Relaxed structures from a DFT study of the etch step (*Si)(*SiH)2SiF + HF(g) → (*SiH)2SiF2 + *SiH (HF breaking the Si-Si back bond) on Si(110), with one H on each top Si atom

They can include metastable forms, forms that only their symmetry keeps from distorting, and reference structures, such as a clean host or a free molecule. Many lattices were held, and may come from another functional. Learned potentials proposed many of the starting structures, and made any amorphous part.

A slab (2 F, 24 H and 60 Si atoms), relaxed in r2SCAN+rVV10 with the first 24 atoms held:
86
Lattice="11.531 0 0 0 10.8715 0 0 0 25" pbc="T T F"
H 0 0.874 6
H 3.844 0.874 6
H 7.687 0.874 6
H 1.922 3.203 6
H 5.766 3.203 6
H 9.609 3.203 6
H 0 6.309 6
H 3.844 6.309 6
H 7.687 6.309 6
H 1.922 8.639 6
H 5.766 8.639 6
H 9.609 8.639 6
Si 0 0 7.214
Si 3.844 0 7.214
Si 7.687 0 7.214
Si 1.922 4.077 7.214
Si 5.766 4.077 7.214
Si 9.609 4.077 7.214
Si 0 5.436 7.214
Si 3.844 5.436 7.214
Si 7.687 5.436 7.214
Si 1.922 9.513 7.214
Si 5.766 9.513 7.214
Si 9.609 9.513 7.214
Si 0 1.36 9.127
Si 3.843 1.359 9.125
Si 7.688 1.359 9.125
Si 1.922 2.718 9.127
Si 5.765 2.716 9.124
Si 9.609 2.718 9.127
Si 0 6.795 9.126
Si 3.844 6.796 9.126
Si 7.687 6.796 9.126
Si 1.921 8.153 9.126
Si 5.765 8.154 9.129
Si 9.61 8.153 9.127
Si 0 -0.001 11.045
Si 1.922 4.077 11.045
Si 5.765 4.083 11.038
Si 9.609 4.077 11.045
Si 0 5.434 11.042
Si 3.843 5.438 11.044
Si 7.688 5.438 11.044
Si 1.921 9.511 11.044
Si 5.765 9.513 11.048
Si 9.61 9.511 11.044
Si 3.842 10.87 11.04
Si 7.688 10.87 11.04
Si 5.765 2.704 12.944
Si 0 1.357 12.966
Si 3.837 1.353 12.959
Si 7.693 1.353 12.959
Si 1.921 2.717 12.963
Si 9.61 2.717 12.963
Si 0 6.789 12.961
Si 3.85 6.803 12.959
Si 7.681 6.803 12.958
Si 1.919 8.151 12.962
Si 5.765 8.173 12.981
Si 9.612 8.151 12.962
Si 5.766 4.107 14.824
Si 1.919 4.081 14.874
Si 9.612 4.081 14.874
Si 0 5.426 14.874
Si 3.835 5.433 14.871
Si 7.697 5.434 14.871
Si 1.921 9.517 14.869
Si 5.765 9.543 14.899
Si 9.609 9.517 14.869
Si 0 10.857 14.873
Si 3.832 10.869 14.875
Si 7.697 10.869 14.875
H -0.001 0.858 16.085
H 3.786 0.891 16.066
H 7.743 0.891 16.068
H 1.924 3.212 16.088
H 9.606 3.212 16.089
H 0 6.3 16.085
H 3.859 6.299 16.088
H 7.673 6.3 16.088
H 1.922 8.642 16.08
H 9.608 8.643 16.081
H 5.765 8.661 16.103
F 5.768 3.15 16.163
H 5.761 1.786 17.283
F 5.755 1.031 17.829

A slab (2 F, 24 H and 60 Si atoms), relaxed in r2SCAN+rVV10 with the first 24 atoms held:
86
Lattice="11.531 0 0 0 10.8715 0 0 0 25" pbc="T T F"
H 0 0.874 6
H 3.844 0.874 6
H 7.687 0.874 6
H 1.922 3.203 6
H 5.766 3.203 6
H 9.609 3.203 6
H 0 6.309 6
H 3.844 6.309 6
H 7.687 6.309 6
H 1.922 8.639 6
H 5.766 8.639 6
H 9.609 8.639 6
Si 0 0 7.214
Si 3.844 0 7.214
Si 7.687 0 7.214
Si 1.922 4.077 7.214
Si 5.766 4.077 7.214
Si 9.609 4.077 7.214
Si 0 5.436 7.214
Si 3.844 5.436 7.214
Si 7.687 5.436 7.214
Si 1.922 9.513 7.214
Si 5.766 9.513 7.214
Si 9.609 9.513 7.214
Si 0 1.358 9.127
Si 3.841 1.359 9.127
Si 7.687 1.359 9.127
Si 1.92 2.717 9.126
Si 5.764 2.715 9.122
Si 9.609 2.716 9.127
Si -0.001 6.796 9.126
Si 3.842 6.797 9.126
Si 7.687 6.797 9.125
Si 1.92 8.154 9.127
Si 5.764 8.154 9.127
Si 9.609 8.154 9.127
Si 0 -0.001 11.046
Si 3.84 -0.001 11.045
Si 1.918 4.077 11.042
Si 5.763 4.084 11.031
Si 9.609 4.076 11.044
Si 3.839 5.436 11.042
Si 7.688 5.436 11.041
Si 11.53 5.437 11.044
Si 1.921 9.51 11.047
Si 5.762 9.512 11.045
Si 9.609 9.513 11.044
Si 7.686 10.869 11.044
Si 5.762 2.709 12.937
Si -0.001 1.359 12.964
Si 3.834 1.359 12.963
Si 7.689 1.357 12.961
Si 1.917 2.724 12.962
Si 9.608 2.718 12.963
Si 0 6.793 12.963
Si 3.844 6.786 12.966
Si 7.684 6.802 12.953
Si 1.922 8.15 12.967
Si 5.759 8.155 12.965
Si 9.611 8.155 12.963
Si 5.771 4.113 14.814
Si 1.911 4.074 14.883
Si 9.612 4.084 14.873
Si 0 5.428 14.874
Si 3.828 5.425 14.89
Si 7.699 5.438 14.867
Si 1.921 9.521 14.874
Si 5.762 9.525 14.873
Si 9.607 9.522 14.871
Si -0.001 10.862 14.873
Si 3.84 10.866 14.875
Si 7.685 10.864 14.872
H 3.837 0.872 16.085
H 7.688 0.868 16.082
H 11.528 0.862 16.086
F 5.8 3.126 16.138
H 1.891 3.187 16.08
H 9.604 3.215 16.087
H 3.855 6.311 16.09
H 7.672 6.305 16.083
H 11.526 6.302 16.085
H 1.921 8.649 16.087
H 9.606 8.648 16.082
H 5.763 8.651 16.084
H 4.64 3.391 17.382
F 3.92 3.73 17.87

A slab (2 F, 24 H and 60 Si atoms), relaxed in r2SCAN+rVV10 with the first 24 atoms held:
86
Lattice="11.531 0 0 0 10.8715 0 0 0 25" pbc="T T F"
H 0 0.874 6
H 3.844 0.874 6
H 7.687 0.874 6
H 1.922 3.203 6
H 5.766 3.203 6
H 9.609 3.203 6
H 0 6.309 6
H 3.844 6.309 6
H 7.687 6.309 6
H 1.922 8.639 6
H 5.766 8.639 6
H 9.609 8.639 6
Si 0 0 7.214
Si 3.844 0 7.214
Si 7.687 0 7.214
Si 1.922 4.077 7.214
Si 5.766 4.077 7.214
Si 9.609 4.077 7.214
Si 0 5.436 7.214
Si 3.844 5.436 7.214
Si 7.687 5.436 7.214
Si 1.922 9.513 7.214
Si 5.766 9.513 7.214
Si 9.609 9.513 7.214
Si 0 1.359 9.127
Si 3.843 1.36 9.126
Si 7.688 1.359 9.128
Si 1.921 2.717 9.126
Si 5.766 2.716 9.124
Si 9.609 2.717 9.128
Si -0.001 6.795 9.127
Si 3.843 6.796 9.126
Si 7.687 6.797 9.125
Si 1.921 8.153 9.127
Si 5.765 8.154 9.126
Si 9.61 8.154 9.126
Si 0 0.001 11.045
Si 3.842 0.001 11.043
Si 7.688 0 11.048
Si 1.92 4.077 11.043
Si 5.766 4.08 11.037
Si 9.608 4.074 11.047
Si 3.842 5.434 11.041
Si 7.688 5.435 11.04
Si 11.53 5.434 11.044
Si 1.921 9.513 11.044
Si 5.765 9.515 11.041
Si 9.609 9.514 11.041
Si 5.768 2.709 12.949
Si 7.685 6.807 12.95
Si 7.688 1.346 12.978
Si 0.001 1.36 12.964
Si 3.84 1.359 12.962
Si 1.921 2.72 12.962
Si 9.606 2.713 12.966
Si 0.001 6.795 12.96
Si 3.845 6.796 12.955
Si 1.921 8.154 12.963
Si 5.761 8.161 12.96
Si 9.614 8.158 12.959
Si 5.758 4.092 14.847
Si 7.693 5.419 14.847
Si 1.92 4.084 14.874
Si 9.619 4.083 14.875
Si 0.003 5.432 14.873
Si 3.836 5.434 14.873
Si 1.923 9.522 14.871
Si 5.756 9.52 14.874
Si 9.614 9.516 14.871
Si 7.687 10.85 14.895
Si 0.001 10.862 14.87
Si 3.841 10.868 14.874
H 3.839 0.872 16.083
H 7.69 0.858 16.1
H 11.529 0.862 16.083
H 1.919 3.213 16.087
H 9.605 3.22 16.094
H -0.001 6.304 16.086
H 3.85 6.308 16.085
H 7.682 6.287 16.074
H 1.922 8.648 16.082
H 5.726 8.629 16.071
H 9.647 8.627 16.069
F 5.77 3.14 16.157
H 7.69 7.59 17.279
F 7.694 8.273 17.906

A slab (2 F, 24 H and 60 Si atoms), relaxed in r2SCAN+rVV10 with the first 24 atoms held:
86
Lattice="11.531 0 0 0 10.8715 0 0 0 25" pbc="T T F"
H 0 0.874 6
H 3.844 0.874 6
H 7.687 0.874 6
H 1.922 3.203 6
H 5.766 3.203 6
H 9.609 3.203 6
H 0 6.309 6
H 3.844 6.309 6
H 7.687 6.309 6
H 1.922 8.639 6
H 5.766 8.639 6
H 9.609 8.639 6
Si 0 0 7.214
Si 3.844 0 7.214
Si 7.687 0 7.214
Si 1.922 4.077 7.214
Si 5.766 4.077 7.214
Si 9.609 4.077 7.214
Si 0 5.436 7.214
Si 3.844 5.436 7.214
Si 7.687 5.436 7.214
Si 1.922 9.513 7.214
Si 5.766 9.513 7.214
Si 9.609 9.513 7.214
Si 0.001 1.359 9.127
Si 3.844 1.359 9.127
Si 7.689 1.359 9.127
Si 1.922 2.717 9.127
Si 5.766 2.716 9.124
Si 9.61 2.717 9.127
Si 0 6.794 9.127
Si 3.844 6.796 9.126
Si 7.689 6.796 9.126
Si 1.921 8.153 9.127
Si 5.766 8.153 9.126
Si 9.611 8.153 9.126
Si 0 0 11.045
Si 1.922 4.076 11.044
Si 5.768 4.081 11.037
Si 9.611 4.075 11.046
Si 0.001 5.435 11.045
Si 3.844 5.435 11.042
Si 7.691 5.435 11.042
Si 1.921 9.511 11.045
Si 5.767 9.514 11.042
Si 9.611 9.511 11.043
Si 3.843 10.87 11.044
Si 7.691 10.87 11.045
Si 5.769 2.713 12.95
Si 0.001 1.357 12.965
Si 3.843 1.361 12.96
Si 7.691 1.352 12.966
Si 1.921 2.719 12.964
Si 9.609 2.716 12.966
Si 0 6.792 12.964
Si 3.846 6.793 12.96
Si 7.691 6.794 12.96
Si 5.768 8.149 12.956
Si 1.922 8.151 12.964
Si 9.613 8.156 12.963
Si 5.767 4.092 14.85
Si 5.765 9.542 14.846
Si 3.836 -0.001 14.874
Si 1.919 4.083 14.875
Si 9.612 4.081 14.877
Si 0 5.426 14.874
Si 3.84 5.427 14.874
Si 7.694 5.429 14.875
Si 1.922 9.519 14.872
Si 9.615 9.513 14.879
Si 0.001 10.86 14.873
Si 7.701 10.867 14.888
H 0.004 0.862 16.085
H 3.849 0.867 16.088
H 7.688 0.877 16.089
H 1.921 3.21 16.086
H 9.611 3.21 16.09
H 0.002 6.3 16.086
H 3.849 6.303 16.085
H 7.685 6.306 16.085
H 1.927 8.647 16.085
H 5.726 8.639 16.053
H 9.628 8.63 16.081
F 5.765 3.129 16.153
H 6.823 8.996 17.343
F 7.47 9.264 17.953

A slab (2 F, 24 H and 60 Si atoms), relaxed in r2SCAN+rVV10 with the first 24 atoms held:
86
Lattice="11.531 0 0 0 10.8715 0 0 0 25" pbc="T T F"
H 0 0.874 6
H 3.844 0.874 6
H 7.687 0.874 6
H 1.922 3.203 6
H 5.766 3.203 6
H 9.609 3.203 6
H 0 6.309 6
H 3.844 6.309 6
H 7.687 6.309 6
H 1.922 8.639 6
H 5.766 8.639 6
H 9.609 8.639 6
Si 0 0 7.214
Si 3.844 0 7.214
Si 7.687 0 7.214
Si 1.922 4.077 7.214
Si 5.766 4.077 7.214
Si 9.609 4.077 7.214
Si 0 5.436 7.214
Si 3.844 5.436 7.214
Si 7.687 5.436 7.214
Si 1.922 9.513 7.214
Si 5.766 9.513 7.214
Si 9.609 9.513 7.214
Si 0 1.359 9.127
Si 3.843 1.359 9.128
Si 7.688 1.359 9.126
Si 1.922 2.718 9.128
Si 5.766 2.716 9.124
Si 9.61 2.717 9.127
Si 0.001 6.794 9.127
Si 3.843 6.796 9.125
Si 7.689 6.796 9.126
Si 1.921 8.154 9.126
Si 5.766 8.153 9.124
Si 9.611 8.153 9.127
Si 0.001 0.002 11.046
Si 3.842 0.001 11.047
Si 7.689 0 11.044
Si 1.922 4.074 11.048
Si 5.765 4.081 11.038
Si 9.611 4.077 11.044
Si 0.002 5.435 11.046
Si 3.842 5.435 11.041
Si 7.689 5.434 11.041
Si 1.922 9.513 11.043
Si 5.766 9.516 11.039
Si 9.611 9.513 11.045
Si 0.002 1.359 12.967
Si 3.843 1.351 12.973
Si 7.691 1.364 12.96
Si 1.925 2.718 12.97
Si 5.763 2.715 12.952
Si 9.613 2.721 12.963
Si 0.002 6.793 12.964
Si 3.843 6.796 12.957
Si 7.689 6.794 12.956
Si 5.767 8.15 12.95
Si 1.92 8.157 12.962
Si 9.612 8.153 12.962
Si 5.774 9.541 14.839
Si 7.699 0.001 14.872
Si 1.921 4.088 14.88
Si 5.765 4.099 14.85
Si 9.613 4.085 14.874
Si 0 5.429 14.876
Si 3.839 5.437 14.875
Si 7.694 5.432 14.872
Si 1.916 9.509 14.88
Si 9.611 9.519 14.871
Si 0.002 10.86 14.873
Si 3.834 10.859 14.892
H 5.823 8.632 16.042
H 0 0.86 16.086
H 3.851 0.861 16.1
H 7.685 0.869 16.086
H 1.924 3.217 16.093
H 9.61 3.212 16.086
H 3.848 6.321 16.082
H 7.687 6.31 16.082
H 11.526 6.304 16.087
H 1.899 8.624 16.079
H 9.604 8.647 16.084
F 5.768 3.138 16.155
H 4.669 8.801 17.246
F 3.99 8.948 17.865

A slab (2 F, 24 H and 60 Si atoms), relaxed in r2SCAN+rVV10 with the first 24 atoms held:
86
Lattice="11.531 0 0 0 10.8715 0 0 0 25" pbc="T T F"
H 0 0.874 6
H 3.844 0.874 6
H 7.687 0.874 6
H 1.922 3.203 6
H 5.766 3.203 6
H 9.609 3.203 6
H 0 6.31 6
H 3.844 6.31 6
H 7.687 6.31 6
H 1.922 8.639 6
H 5.766 8.639 6
H 9.609 8.639 6
Si 0 0 7.214
Si 3.844 0 7.214
Si 7.687 0 7.214
Si 1.922 4.077 7.214
Si 5.766 4.077 7.214
Si 9.609 4.077 7.214
Si 0 5.436 7.214
Si 3.844 5.436 7.214
Si 7.687 5.436 7.214
Si 1.922 9.513 7.214
Si 5.766 9.513 7.214
Si 9.609 9.513 7.214
Si 0 1.36 9.127
Si 3.84 1.357 9.126
Si 7.691 1.357 9.126
Si 1.921 2.72 9.129
Si 5.766 2.708 9.108
Si 9.61 2.719 9.129
Si 0 6.794 9.128
Si 3.842 6.797 9.131
Si 7.689 6.797 9.131
Si 1.919 8.155 9.129
Si 5.765 8.151 9.125
Si 9.612 8.155 9.129
Si 1.923 4.081 11.046
Si 5.765 4.079 11.004
Si 9.608 4.081 11.046
Si 1.915 9.509 11.05
Si 5.766 9.51 11.04
Si 9.616 9.51 11.049
Si 3.841 10.862 11.039
Si 7.691 10.863 11.04
Si 0 0.009 11.05
Si 0 5.439 11.051
Si 3.845 5.435 11.052
Si 7.685 5.435 11.05
Si 5.765 2.674 12.869
Si 3.836 1.344 12.959
Si 7.694 1.345 12.96
Si 0 1.384 12.962
Si 1.936 2.726 12.965
Si 9.595 2.726 12.965
Si -0.001 6.787 12.977
Si 3.854 6.793 12.975
Si 7.675 6.792 12.973
Si 1.923 8.149 12.971
Si 9.607 8.15 12.97
Si 5.765 8.162 12.964
H 5.764 3.599 14.042
Si -0.001 0.012 14.859
Si 1.944 4.072 14.887
Si 9.586 4.073 14.887
Si 0 5.396 14.877
Si 1.914 9.536 14.87
Si 5.766 9.52 14.878
Si 9.616 9.536 14.87
Si 3.846 10.864 14.88
Si 7.684 10.865 14.88
Si 3.719 5.612 15.011
Si 7.812 5.613 15.008
Si 5.767 4.968 16.01
H 3.247 6.65 15.98
H 8.284 6.652 15.977
H -0.001 0.876 16.078
H 3.849 0.879 16.081
H 7.68 0.878 16.083
H 1.935 3.195 16.095
H 9.593 3.194 16.095
H 0 6.266 16.092
H 5.766 8.63 16.081
H 1.883 8.69 16.099
H 9.647 8.691 16.1
F 5.769 3.425 16.446
F 5.767 5.752 17.409
